Relaxed structures: Hf3NbMn8

In Hf3NbMn8, one Hf atom in 9 (next to 1 Hf, 12 Mn and 3 Nb) was replaced by Ti, V or Mo. All runs used one cell of 36 atoms, in which the atoms and the lattice relaxed.

Hf3NbMn8 (P3m1), spin-polarized, relaxed in PBEsol:
{"group": "P3m1", "cell": {"a": 4.813, "c": 7.974}, "sites": [["Hf", "1a", 0, 0, 0.0003], ["Hf", "1a", 0, 0, 0.6247], ["Hf", "1c", "2/3", "1/3", 0.4972], ["Mn", "1b", "1/3", "2/3", 0.0613], ["Mn", "1b", "1/3", "2/3", 0.559], ["Mn", "3d", 0.1627, 0.3254, 0.3088], ["Mn", "3d", 0.5044, 0.0087, 0.8133], ["Nb", "1c", "2/3", "1/3", 0.1253]]}

Hf3NbMn8 (P3m1), spin-polarized, relaxed in r2SCAN (doubtful):
{"group": "P3m1", "cell": {"a": 5.183, "c": 8.023}, "sites": [["Hf", "1a", 0, 0, 0.0032], ["Hf", "1a", 0, 0, 0.622], ["Hf", "1c", "2/3", "1/3", 0.4988], ["Mn", "1b", "1/3", "2/3", 0.0617], ["Mn", "1b", "1/3", "2/3", 0.5596], ["Mn", "3d", 0.1635, 0.3269, 0.3095], ["Mn", "3d", 0.5029, 0.0058, 0.8125], ["Nb", "1c", "2/3", "1/3", 0.1224]]}

Ti substituting for Hf (next to 1 Hf, 12 Mn and 3 Nb) in Hf3NbMn8 (P3m1), 1 in 9, spin-polarized, relaxed in PBEsol:
{"group": "P31m", "cell": {"a": 8.312, "c": 7.945}, "sites": [["Hf", "1a", 0, 0, 0.628], ["Hf", "2b", "1/3", "2/3", 0.0008], ["Hf", "2b", "1/3", "2/3", 0.6256], ["Hf", "3c", 0, 0.6678, 0.4969], ["Mn", "3c", 0, 0.1611, 0.3063], ["Mn", "3c", 0, 0.33, 0.061], ["Mn", "3c", 0, 0.3337, 0.5593], ["Mn", "3c", 0, 0.5027, 0.8134], ["Mn", "6d", 0.1598, 0.8296, 0.8148], ["Mn", "6d", 0.1701, 0.5044, 0.3086], ["Nb", "3c", 0, 0.6711, 0.1232], ["Ti", "1a", 0, 0, 0.9999]]}

Ti substituting for Hf (next to 1 Hf, 12 Mn and 3 Nb) in Hf3NbMn8 (P3m1), 1 in 9, spin-polarized, relaxed in r2SCAN (doubtful):
{"group": "P31m", "cell": {"a": 8.953, "c": 7.99}, "sites": [["Hf", "1a", 0, 0, 0.3738], ["Hf", "2b", "1/3", "2/3", 0.3778], ["Hf", "2b", "1/3", "2/3", 0.9967], ["Hf", "3c", 0, 0.3328, 0.5014], ["Mn", "3c", 0, 0.4971, 0.187], ["Mn", "3c", 0, 0.6672, 0.4403], ["Mn", "3c", 0, 0.6672, 0.9384], ["Mn", "3c", 0, 0.8373, 0.6938], ["Mn", "6d", 0.1633, 0.3323, 0.1861], ["Mn", "6d", 0.1698, 0.6667, 0.6905], ["Nb", "3c", 0, 0.3306, 0.8792], ["Ti", "1a", 0, 0, 0.9953]]}

V substituting for Hf (next to 1 Hf, 12 Mn and 3 Nb) in Hf3NbMn8 (P3m1), 1 in 9, spin-polarized, relaxed in PBEsol:
{"group": "P31m", "cell": {"a": 8.299, "c": 7.927}, "sites": [["Hf", "1a", 0, 0, 0.6288], ["Hf", "2b", "1/3", "2/3", 0.0014], ["Hf", "2b", "1/3", "2/3", 0.626], ["Hf", "3c", 0, 0.6685, 0.4967], ["Mn", "3c", 0, 0.1605, 0.3053], ["Mn", "3c", 0, 0.3286, 0.0613], ["Mn", "3c", 0, 0.3342, 0.5597], ["Mn", "3c", 0, 0.5042, 0.8136], ["Mn", "6d", 0.16, 0.8309, 0.8156], ["Mn", "6d", 0.1695, 0.5047, 0.3084], ["Nb", "3c", 0, 0.6745, 0.122], ["V", "1a", 0, 0, 0.9981]]}

V substituting for Hf (next to 1 Hf, 12 Mn and 3 Nb) in Hf3NbMn8 (P3m1), 1 in 9, spin-polarized, relaxed in r2SCAN (doubtful):
{"group": "P31m", "cell": {"a": 8.945, "c": 7.996}, "sites": [["Hf", "1a", 0, 0, 0.3751], ["Hf", "2b", "1/3", "2/3", 0.3773], ["Hf", "2b", "1/3", "2/3", 0.9969], ["Hf", "3c", 0, 0.3324, 0.5017], ["Mn", "3c", 0, 0.4969, 0.1865], ["Mn", "3c", 0, 0.6672, 0.4402], ["Mn", "3c", 0, 0.668, 0.9387], ["Mn", "3c", 0, 0.8369, 0.694], ["Mn", "6d", 0.1635, 0.3322, 0.1862], ["Mn", "6d", 0.1697, 0.6668, 0.6907], ["Nb", "3c", 0, 0.3308, 0.8792], ["V", "1a", 0, 0, 0.9926]]}

Mo substituting for Hf (next to 1 Hf, 12 Mn and 3 Nb) in Hf3NbMn8 (P3m1), 1 in 9, spin-polarized, relaxed in PBEsol:
{"group": "P31m", "cell": {"a": 8.311, "c": 7.928}, "sites": [["Hf", "1a", 0, 0, 0.3739], ["Hf", "2b", "1/3", "2/3", 0.3744], ["Hf", "2b", "1/3", "2/3", 0.9985], ["Hf", "3c", 0, 0.3319, 0.5034], ["Mn", "3c", 0, 0.4937, 0.1863], ["Mn", "3c", 0, 0.6658, 0.4398], ["Mn", "3c", 0, 0.67, 0.938], ["Mn", "3c", 0, 0.8387, 0.6935], ["Mn", "6d", 0.162, 0.3308, 0.1851], ["Mn", "6d", 0.1696, 0.6649, 0.6916], ["Mo", "1a", 0, 0, 0.0032], ["Nb", "3c", 0, 0.3264, 0.8775]]}

Mo substituting for Hf (next to 1 Hf, 12 Mn and 3 Nb) in Hf3NbMn8 (P3m1), 1 in 9, spin-polarized, relaxed in r2SCAN (doubtful):
{"group": "P31m", "cell": {"a": 8.924, "c": 7.996}, "sites": [["Hf", "1a", 0, 0, 0.3693], ["Hf", "2b", "1/3", "2/3", 0.3773], ["Hf", "2b", "1/3", "2/3", 0.9972], ["Hf", "3c", 0, 0.3324, 0.5013], ["Mn", "3c", 0, 0.4969, 0.1838], ["Mn", "3c", 0, 0.6668, 0.4399], ["Mn", "3c", 0, 0.6735, 0.9395], ["Mn", "3c", 0, 0.8378, 0.6898], ["Mn", "6d", 0.1627, 0.3315, 0.1887], ["Mn", "6d", 0.1699, 0.6675, 0.6916], ["Mo", "1a", 0, 0, 0.9946], ["Nb", "3c", 0, 0.3263, 0.8802]]}
